Relaxed structures: F-43m GaAs(111)B on R-3m RbSmO2(10-14)

8 cells of GaAs(111)B on 4 of RbSmO2(10-14), with [10-1] along [20-2-1]; the film is strained by +3.2% and −3.6% in the plane and +0.2% along its normal. The learned potential PET-MAD placed the film on the substrate, for up to three pairs of terminations. DFT then relaxed up to 6 Å on each side of the interface, with the rest of the substrate held and the rest of the film rigid, and the same atoms of each slab alone.

The interface (56 As, 56 Ga, 56 O, 28 Rb and 28 Sm atoms), relaxed in r2SCAN+rVV10:
224
Lattice="0 7.7012 0 -14.2881 0 0 0 0 53.76" pbc="T T F"
Rb -14.279 5.52 7.398
Rb -10.707 5.52 7.398
Rb -7.135 5.52 7.398
Rb -3.563 5.52 7.398
O -12.505 0.279 7.649
O -8.933 0.279 7.649
O -5.361 0.279 7.649
O -1.789 0.279 7.649
Sm -10.719 1.642 7.89
Sm -7.147 1.642 7.89
Sm -3.575 1.642 7.89
Sm -0.003 1.642 7.89
O -12.502 3.217 7.994
O -8.93 3.217 7.994
O -5.358 3.217 7.994
O -1.786 3.217 7.994
O -10.716 1.851 10.046
O -7.144 1.851 10.046
O -3.572 1.851 10.046
O 0 1.851 10.046
Sm -12.504 3.369 10.253
Sm -8.932 3.369 10.253
Sm -5.36 3.369 10.253
Sm -1.788 3.369 10.253
Rb -12.498 7.115 10.267
Rb -8.926 7.115 10.267
Rb -5.354 7.115 10.267
Rb -1.782 7.115 10.267
O -10.717 4.831 10.537
O -7.145 4.831 10.537
O -3.573 4.831 10.537
O -0.001 4.831 10.537
O -12.502 3.377 12.569
O -8.93 3.377 12.569
O -5.358 3.377 12.569
O -1.786 3.377 12.569
Rb -10.716 1.074 12.808
Rb -7.144 1.074 12.808
Rb -3.572 1.074 12.808
Rb 0 1.074 12.808
Sm -10.716 4.925 12.808
Sm -7.144 4.925 12.808
Sm -3.572 4.925 12.808
Sm 0 4.925 12.808
O -12.502 6.472 13.047
O -8.93 6.472 13.047
O -5.358 6.472 13.047
O -1.786 6.472 13.047
O -10.716 5.033 15.181
O -7.144 5.033 15.181
O -3.572 5.033 15.181
O 0 5.033 15.181
Rb -12.502 2.731 15.42
Rb -8.93 2.731 15.42
Rb -5.358 2.731 15.42
Rb -1.786 2.731 15.42
Sm -12.502 6.581 15.42
Sm -8.93 6.581 15.42
Sm -5.358 6.581 15.42
Sm -1.786 6.581 15.42
O -10.716 0.428 15.66
O -7.144 0.428 15.66
O -3.572 0.428 15.66
O 0 0.428 15.66
O -12.502 6.69 17.793
O -8.93 6.69 17.793
O -5.358 6.69 17.793
O -1.786 6.69 17.793
Sm -10.716 0.537 18.033
Sm -7.144 0.537 18.033
Sm -3.572 0.537 18.033
Sm 0 0.537 18.033
Rb -10.716 4.387 18.033
Rb -7.144 4.387 18.033
Rb -3.572 4.387 18.033
Rb 0 4.387 18.033
O -12.502 2.085 18.272
O -8.93 2.085 18.272
O -5.358 2.085 18.272
O -1.786 2.085 18.272
O -10.713 0.63 20.399
O -7.151 0.631 20.404
O -3.569 0.63 20.399
O -0.007 0.631 20.404
Sm -8.936 2.143 20.619
Sm -1.792 2.143 20.62
Rb -8.941 6.03 20.634
Rb -1.797 6.03 20.633
Sm -12.501 2.149 20.667
Sm -5.356 2.149 20.667
Rb -12.5 6.075 20.732
Rb -5.356 6.075 20.732
O -14.283 3.715 20.909
O -7.14 3.714 20.909
O -10.722 3.712 20.962
O -3.578 3.712 20.962
O -12.508 2.315 22.953
O -8.927 2.271 22.959
O -5.364 2.314 22.953
O -1.783 2.271 22.959
Sm -10.64 3.75 23.235
Sm -7.217 3.776 23.179
Sm -3.496 3.75 23.235
Sm -0.073 3.776 23.179
O -8.932 5.249 23.223
O -1.788 5.249 23.223
Rb -10.67 0.011 23.533
Rb -3.525 0.011 23.534
Rb -7.257 0.086 23.456
Rb -0.113 0.087 23.456
O -12.534 5.371 23.602
O -5.39 5.371 23.603
Ga -12.617 5.508 25.416
Ga -5.474 5.508 25.417
As -10.428 1.612 26.501
As -3.282 1.611 26.503
As -13.865 3.523 26.565
As -6.722 3.523 26.567
As -10.45 5.416 26.719
As -3.305 5.416 26.719
As -13.818 7.27 26.767
As -6.675 7.27 26.767
Ga -8.144 1.575 27.388
Ga -0.997 1.576 27.388
Ga -11.572 3.438 27.644
Ga -4.428 3.438 27.643
Ga -7.98 5.36 27.569
Ga -0.834 5.359 27.568
Ga -11.486 7.432 27.68
Ga -4.342 7.431 27.679
As -8.047 1.539 29.909
As -0.904 1.538 29.908
As -8.085 5.385 30.009
As -0.942 5.385 30.008
As -11.637 3.458 30.058
As -4.493 3.458 30.058
As -11.621 7.328 30.082
As -4.476 7.328 30.081
Ga -12.877 1.54 30.831
Ga -5.733 1.54 30.831
Ga -9.305 3.465 30.831
Ga -2.161 3.465 30.831
Ga -12.877 5.39 30.831
Ga -5.733 5.39 30.831
Ga -9.305 7.315 30.831
Ga -2.161 7.315 30.831
As -12.839 1.539 33.279
As -5.695 1.539 33.279
As -9.267 3.465 33.279
As -2.123 3.465 33.279
As -12.839 5.39 33.279
As -5.695 5.39 33.279
As -9.267 7.315 33.279
As -2.123 7.315 33.279
Ga -10.496 1.54 34.099
Ga -3.352 1.54 34.099
Ga -14.068 3.465 34.099
Ga -6.924 3.465 34.099
Ga -10.496 5.39 34.099
Ga -3.352 5.39 34.099
Ga -14.068 7.315 34.099
Ga -6.924 7.315 34.099
As -10.458 1.539 36.546
As -3.314 1.539 36.546
As -14.03 3.465 36.546
As -6.886 3.465 36.546
As -10.458 5.39 36.546
As -3.314 5.39 36.546
As -14.03 7.315 36.546
As -6.886 7.315 36.546
Ga -8.114 1.54 37.367
Ga -0.97 1.54 37.367
Ga -11.686 3.465 37.367
Ga -4.542 3.465 37.367
Ga -8.114 5.39 37.367
Ga -0.97 5.39 37.367
Ga -11.686 7.315 37.367
Ga -4.542 7.315 37.367
As -8.076 1.539 39.814
As -0.932 1.539 39.814
As -11.649 3.465 39.814
As -4.505 3.465 39.814
As -8.076 5.39 39.814
As -0.932 5.39 39.814
As -11.649 7.315 39.814
As -4.505 7.315 39.814
Ga -12.877 1.54 40.635
Ga -5.733 1.54 40.635
Ga -9.305 3.465 40.635
Ga -2.161 3.465 40.635
Ga -12.877 5.39 40.635
Ga -5.733 5.39 40.635
Ga -9.305 7.315 40.635
Ga -2.161 7.315 40.635
As -12.91 1.536 43.066
As -5.775 1.536 43.084
As -9.334 3.472 43.073
As -2.191 3.452 43.072
As -12.919 5.386 43.084
As -5.766 5.387 43.066
As -9.335 7.303 43.072
As -2.19 7.323 43.073
Ga -10.571 1.538 43.86
Ga -3.434 1.537 43.938
Ga -14.152 3.449 43.939
Ga -7.007 3.473 43.939
Ga -10.578 5.387 43.938
Ga -3.427 5.388 43.86
Ga -14.151 7.324 43.939
Ga -7.008 7.3 43.939
As -10.599 1.533 46.355
As -3.236 1.529 46.43
As -0.024 3.152 46.414
As -7.165 3.76 46.416
As -10.38 5.38 46.43
As -3.455 5.384 46.355
As -7.168 7.002 46.414
As -0.021 7.611 46.416
Ga -8.066 1.53 46.511
Ga -4.793 3.323 46.498
Ga -11.942 3.59 46.498
Ga -0.922 5.38 46.511
Ga -11.937 7.174 46.498
Ga -4.798 7.441 46.498

The strained slab of F-43m GaAs(111)B alone (56 As and 56 Ga atoms), relaxed in r2SCAN+rVV10:
112
Lattice="0 7.7012 0 -14.2881 0 0 0 0 34.56" pbc="T T F"
Ga -12.657 5.328 6.817
Ga -5.513 5.328 6.817
As -10.464 1.476 7.636
As -3.319 1.476 7.636
As -13.865 3.415 7.944
As -6.721 3.415 7.945
As -13.865 7.238 7.946
As -6.721 7.238 7.947
As -10.453 5.326 8.036
As -3.309 5.326 8.036
Ga -8.227 1.476 8.59
Ga -1.083 1.476 8.59
Ga -7.966 5.326 8.809
Ga -0.822 5.326 8.809
Ga -11.528 3.275 8.878
Ga -4.384 3.275 8.879
Ga -11.527 7.377 8.878
Ga -4.383 7.377 8.879
As -8.056 1.476 11.128
As -0.912 1.476 11.128
As -8.091 5.327 11.248
As -0.947 5.327 11.248
As -11.639 3.395 11.295
As -4.495 3.395 11.296
As -11.639 7.258 11.296
As -4.495 7.258 11.296
Ga -12.887 1.476 12.057
Ga -5.742 1.476 12.057
Ga -9.315 3.401 12.057
Ga -2.171 3.401 12.057
Ga -12.887 5.327 12.057
Ga -5.742 5.327 12.057
Ga -9.315 7.252 12.057
Ga -2.171 7.252 12.057
As -12.849 1.476 14.505
As -5.705 1.476 14.505
As -9.277 3.401 14.505
As -2.133 3.401 14.505
As -12.849 5.326 14.505
As -5.705 5.326 14.505
As -9.277 7.252 14.505
As -2.133 7.252 14.505
Ga -10.505 1.476 15.325
Ga -3.361 1.476 15.325
Ga -14.077 3.401 15.325
Ga -6.933 3.401 15.325
Ga -10.505 5.327 15.325
Ga -3.361 5.327 15.325
Ga -14.077 7.252 15.325
Ga -6.933 7.252 15.325
As -10.467 1.476 17.773
As -3.323 1.476 17.773
As -14.039 3.401 17.773
As -6.895 3.401 17.773
As -10.467 5.326 17.773
As -3.323 5.326 17.773
As -14.039 7.252 17.773
As -6.895 7.252 17.773
Ga -8.124 1.476 18.593
Ga -0.98 1.476 18.593
Ga -11.696 3.401 18.593
Ga -4.552 3.401 18.593
Ga -8.124 5.327 18.593
Ga -0.98 5.327 18.593
Ga -11.696 7.252 18.593
Ga -4.552 7.252 18.593
As -8.086 1.476 21.04
As -0.942 1.476 21.04
As -11.658 3.401 21.04
As -4.514 3.401 21.04
As -8.086 5.326 21.04
As -0.942 5.326 21.04
As -11.658 7.252 21.04
As -4.514 7.252 21.04
Ga -12.887 1.476 21.861
Ga -5.742 1.476 21.861
Ga -9.315 3.401 21.861
Ga -2.171 3.401 21.861
Ga -12.887 5.327 21.861
Ga -5.742 5.327 21.861
Ga -9.315 7.252 21.861
Ga -2.171 7.252 21.861
As -12.92 1.473 24.293
As -5.785 1.472 24.31
As -9.343 3.409 24.299
As -2.2 3.389 24.299
As -12.928 5.323 24.31
As -5.776 5.323 24.293
As -9.344 7.239 24.299
As -2.199 7.259 24.299
Ga -10.58 1.474 25.087
Ga -3.436 5.325 25.087
Ga -3.444 1.473 25.165
Ga -14.161 3.386 25.165
Ga -7.016 3.41 25.165
Ga -10.588 5.324 25.165
Ga -7.017 7.236 25.165
Ga -14.16 7.261 25.165
As -10.609 1.47 27.581
As -0.034 3.088 27.64
As -7.174 3.696 27.642
As -3.465 5.32 27.581
As -7.178 6.939 27.64
As -0.03 7.547 27.642
Ga -8.076 1.466 27.737
As -3.245 1.466 27.656
Ga -4.802 3.26 27.725
Ga -11.952 3.526 27.724
As -10.389 5.316 27.656
Ga -0.932 5.317 27.737
Ga -11.946 7.11 27.725
Ga -4.808 7.377 27.724

The interface (56 As, 56 Ga, 56 O, 28 Rb and 28 Sm atoms), relaxed in r2SCAN+rVV10:
224
Lattice="0 7.7012 0 -14.2881 0 0 0 0 56" pbc="T T F"
Rb -14.279 5.52 7.394
Rb -10.707 5.52 7.394
Rb -7.135 5.52 7.394
Rb -3.563 5.52 7.394
O -12.505 0.279 7.645
O -8.933 0.279 7.645
O -5.361 0.279 7.645
O -1.789 0.279 7.645
Sm -10.719 1.642 7.886
Sm -7.147 1.642 7.886
Sm -3.575 1.642 7.886
Sm -0.003 1.642 7.886
O -12.502 3.217 7.99
O -8.93 3.217 7.99
O -5.358 3.217 7.99
O -1.786 3.217 7.99
O -10.716 1.851 10.042
O -7.144 1.851 10.042
O -3.572 1.851 10.042
O 0 1.851 10.042
Sm -12.504 3.369 10.249
Sm -8.932 3.369 10.249
Sm -5.36 3.369 10.249
Sm -1.788 3.369 10.249
Rb -12.498 7.115 10.263
Rb -8.926 7.115 10.263
Rb -5.354 7.115 10.263
Rb -1.782 7.115 10.263
O -10.717 4.831 10.533
O -7.145 4.831 10.533
O -3.573 4.831 10.533
O -0.001 4.831 10.533
O -12.502 3.377 12.564
O -8.93 3.377 12.564
O -5.358 3.377 12.564
O -1.786 3.377 12.564
Rb -10.716 1.074 12.804
Rb -7.144 1.074 12.804
Rb -3.572 1.074 12.804
Rb 0 1.074 12.804
Sm -10.716 4.925 12.804
Sm -7.144 4.925 12.804
Sm -3.572 4.925 12.804
Sm 0 4.925 12.804
O -12.502 6.472 13.043
O -8.93 6.472 13.043
O -5.358 6.472 13.043
O -1.786 6.472 13.043
O -10.716 5.033 15.177
O -7.144 5.033 15.177
O -3.572 5.033 15.177
O 0 5.033 15.177
Rb -12.502 2.731 15.416
Rb -8.93 2.731 15.416
Rb -5.358 2.731 15.416
Rb -1.786 2.731 15.416
Sm -12.502 6.581 15.416
Sm -8.93 6.581 15.416
Sm -5.358 6.581 15.416
Sm -1.786 6.581 15.416
O -10.716 0.428 15.656
O -7.144 0.428 15.656
O -3.572 0.428 15.656
O 0 0.428 15.656
O -12.502 6.69 17.789
O -8.93 6.69 17.789
O -5.358 6.69 17.789
O -1.786 6.69 17.789
Sm -10.716 0.537 18.029
Sm -7.144 0.537 18.029
Sm -3.572 0.537 18.029
Sm 0 0.537 18.029
Rb -10.716 4.387 18.029
Rb -7.144 4.387 18.029
Rb -3.572 4.387 18.029
Rb 0 4.387 18.029
O -12.502 2.085 18.268
O -8.93 2.085 18.268
O -5.358 2.085 18.268
O -1.786 2.085 18.268
O -10.706 0.626 20.402
O -7.162 0.625 20.407
O -3.587 0.644 20.39
O 0.001 0.643 20.388
Sm -12.518 2.143 20.634
Sm -5.356 2.139 20.636
Rb -12.518 6.037 20.617
Rb -5.353 6.045 20.644
Rb -8.942 6.083 20.643
Rb -1.792 6.069 20.641
Sm -8.94 2.159 20.688
Sm -1.789 2.155 20.654
O -3.59 3.719 20.907
O 0 3.717 20.897
O -10.695 3.729 20.986
O -7.175 3.738 20.986
O -12.49 2.239 22.94
O -1.791 2.334 22.937
O -5.396 2.246 22.951
O -8.936 2.309 23
Sm -7.028 3.719 23.247
Sm -3.557 3.887 23.159
Sm -0.021 3.904 23.163
O -12.449 5.279 23.182
O -5.426 5.285 23.247
Sm -10.866 3.712 23.255
O -1.803 5.312 23.31
Rb -7.155 0.024 23.53
Rb -3.572 0.019 23.494
Rb -0.088 0.028 23.463
Rb -10.811 7.694 23.518
O -8.941 5.107 24.506
As -12.689 3.229 26.21
As -5.501 3.359 26.268
As -9.068 5.19 26.282
As -12.657 7.257 26.318
As -1.877 1.389 26.352
As -5.456 7.078 26.351
Ga -10.337 3.001 27.086
Ga -10.322 7.399 27.143
Ga -6.714 5.213 27.286
Ga -13.858 1.398 27.355
Ga -6.207 1.374 27.419
Ga -3.404 2.924 27.39
Ga -13.168 5.222 27.384
Ga -3.383 7.566 27.46
As -10.306 3.302 29.609
As -10.29 7.137 29.642
As -13.858 5.226 29.719
As -6.779 5.22 29.723
As -13.836 1.391 29.775
As -6.768 1.382 29.767
As -3.139 3.354 29.757
As -3.123 7.095 29.802
Ga -11.484 1.376 30.537
Ga -4.39 1.377 30.536
Ga -8.03 3.318 30.542
Ga -11.511 5.215 30.533
Ga -8.01 7.133 30.543
Ga -0.78 3.297 30.555
Ga -4.475 5.22 30.555
Ga -0.76 7.168 30.555
As -11.567 1.377 32.993
As -4.423 1.377 32.993
As -7.995 3.303 32.993
As -0.851 3.303 32.993
As -11.567 5.228 32.993
As -4.423 5.228 32.993
As -7.995 7.153 32.993
As -0.851 7.153 32.993
Ga -9.224 1.377 33.814
Ga -2.08 1.377 33.814
Ga -12.796 3.303 33.814
Ga -5.652 3.303 33.814
Ga -9.224 5.228 33.814
Ga -2.08 5.228 33.814
Ga -12.796 7.153 33.814
Ga -5.652 7.153 33.814
As -9.186 1.377 36.261
As -2.042 1.377 36.261
As -12.758 3.303 36.261
As -5.614 3.303 36.261
As -9.186 5.228 36.261
As -2.042 5.228 36.261
As -12.758 7.153 36.261
As -5.614 7.153 36.261
Ga -13.986 1.377 37.082
Ga -6.842 1.377 37.082
Ga -10.414 3.303 37.082
Ga -3.27 3.303 37.082
Ga -13.986 5.228 37.082
Ga -6.842 5.228 37.082
Ga -10.414 7.153 37.082
Ga -3.27 7.153 37.082
As -13.949 1.377 39.529
As -6.804 1.377 39.529
As -10.376 3.303 39.529
As -3.232 3.303 39.529
As -13.949 5.228 39.529
As -6.804 5.228 39.529
As -10.376 7.153 39.529
As -3.232 7.153 39.529
Ga -11.605 1.377 40.349
Ga -4.461 1.377 40.349
Ga -8.033 3.303 40.349
Ga -0.889 3.303 40.349
Ga -11.605 5.228 40.349
Ga -4.461 5.228 40.349
Ga -8.033 7.153 40.349
Ga -0.889 7.153 40.349
As -11.567 1.377 42.797
As -4.423 1.377 42.797
As -7.995 3.303 42.797
As -0.851 3.303 42.797
As -11.567 5.228 42.797
As -4.423 5.228 42.797
As -7.995 7.153 42.797
As -0.851 7.153 42.797
Ga -12.819 3.303 43.247
Ga -5.675 7.154 43.247
Ga -5.682 3.305 43.716
Ga -12.826 7.156 43.716
Ga -2.063 1.341 43.754
Ga -9.211 1.409 43.754
Ga -9.207 5.192 43.754
Ga -2.067 5.26 43.754
As -12.875 3.277 45.542
As -5.731 7.127 45.542
As -2.075 1.279 46.315
As -9.243 1.467 46.334
As -5.754 3.277 46.286
As -9.219 5.129 46.315
As -2.099 5.318 46.334
As -12.898 7.128 46.286
Ga -3.338 3.279 46.499
Ga -10.482 7.13 46.499
Ga -6.725 1.06 47.012
Ga -13.82 1.657 47.036
Ga -10.908 3.309 46.983
Ga -13.869 4.911 47.012
Ga -6.675 5.508 47.036
Ga -3.764 7.159 46.983
As -12.823 3.269 48.767
As -5.679 7.12 48.767

The strained slab of F-43m GaAs(111)B alone (56 As and 56 Ga atoms), relaxed in r2SCAN+rVV10:
112
Lattice="0 7.7012 0 -14.2881 0 0 0 0 35.84" pbc="T T F"
As -1.934 1.329 6.719
As -12.723 3.158 6.681
As -5.58 3.349 6.682
As -9.078 5.179 6.717
As -5.58 7.009 6.681
As -12.722 7.2 6.683
Ga -13.945 1.328 7.785
Ga -6.211 1.328 7.771
Ga -3.486 2.851 7.777
Ga -10.629 3.655 7.776
Ga -13.354 5.178 7.771
Ga -6.802 5.179 7.785
Ga -10.628 6.702 7.777
Ga -3.486 7.506 7.776
As -6.824 1.329 10.147
As -13.968 5.179 10.147
As -13.949 1.328 10.207
As -10.353 3.206 10.167
As -3.209 3.3 10.169
As -6.805 5.178 10.207
As -3.209 7.057 10.168
As -10.353 7.151 10.169
Ga -11.644 1.329 10.999
Ga -4.454 1.327 10.965
Ga -0.882 3.243 10.991
Ga -8.027 3.264 10.992
Ga -11.597 5.178 10.964
Ga -4.5 5.179 10.999
Ga -8.026 7.094 10.991
Ga -0.883 7.114 10.992
As -11.638 1.329 13.436
As -4.494 1.329 13.436
As -8.066 3.254 13.436
As -0.921 3.254 13.436
As -11.638 5.179 13.436
As -4.494 5.179 13.436
As -8.066 7.105 13.436
As -0.921 7.105 13.436
Ga -9.294 1.329 14.256
Ga -2.15 1.329 14.256
Ga -12.866 3.254 14.256
Ga -5.722 3.254 14.256
Ga -9.294 5.18 14.256
Ga -2.15 5.18 14.256
Ga -12.866 7.105 14.256
Ga -5.722 7.105 14.256
As -9.256 1.329 16.703
As -2.112 1.329 16.703
As -12.828 3.254 16.703
As -5.684 3.254 16.703
As -9.256 5.179 16.703
As -2.112 5.179 16.703
As -12.828 7.105 16.703
As -5.684 7.105 16.703
Ga -14.057 1.329 17.524
Ga -6.913 1.329 17.524
Ga -10.485 3.254 17.524
Ga -3.341 3.254 17.524
Ga -14.057 5.18 17.524
Ga -6.913 5.18 17.524
Ga -10.485 7.105 17.524
Ga -3.341 7.105 17.524
As -14.019 1.329 19.971
As -6.875 1.329 19.971
As -10.447 3.254 19.971
As -3.303 3.254 19.971
As -14.019 5.179 19.971
As -6.875 5.179 19.971
As -10.447 7.105 19.971
As -3.303 7.105 19.971
Ga -11.675 1.329 20.792
Ga -4.532 1.329 20.792
Ga -8.104 3.254 20.792
Ga -0.959 3.254 20.792
Ga -11.675 5.18 20.792
Ga -4.532 5.18 20.792
Ga -8.104 7.105 20.792
Ga -0.959 7.105 20.792
As -11.638 1.329 23.239
As -4.494 1.329 23.239
As -8.066 3.254 23.239
As -0.921 3.254 23.239
As -11.638 5.179 23.239
As -4.494 5.179 23.239
As -8.066 7.105 23.239
As -0.921 7.105 23.239
Ga -12.889 3.254 23.689
Ga -5.745 7.105 23.689
Ga -2.133 1.293 24.196
Ga -9.282 1.361 24.196
Ga -5.753 3.257 24.159
Ga -9.277 5.144 24.196
Ga -2.138 5.211 24.196
Ga -12.897 7.108 24.159
As -12.945 3.228 25.985
As -5.801 7.079 25.985
As -5.824 3.229 26.728
As -12.968 7.079 26.728
As -2.146 1.23 26.758
As -9.314 1.419 26.776
As -9.29 5.081 26.758
As -2.17 5.269 26.776
Ga -3.408 3.231 26.942
Ga -10.553 7.081 26.942
Ga -10.978 3.26 27.425
Ga -3.834 7.111 27.425
Ga -6.796 1.012 27.454
Ga -13.89 1.609 27.479
Ga -13.94 4.862 27.454
Ga -6.746 5.459 27.479
As -12.894 3.221 29.21
As -5.75 7.071 29.21
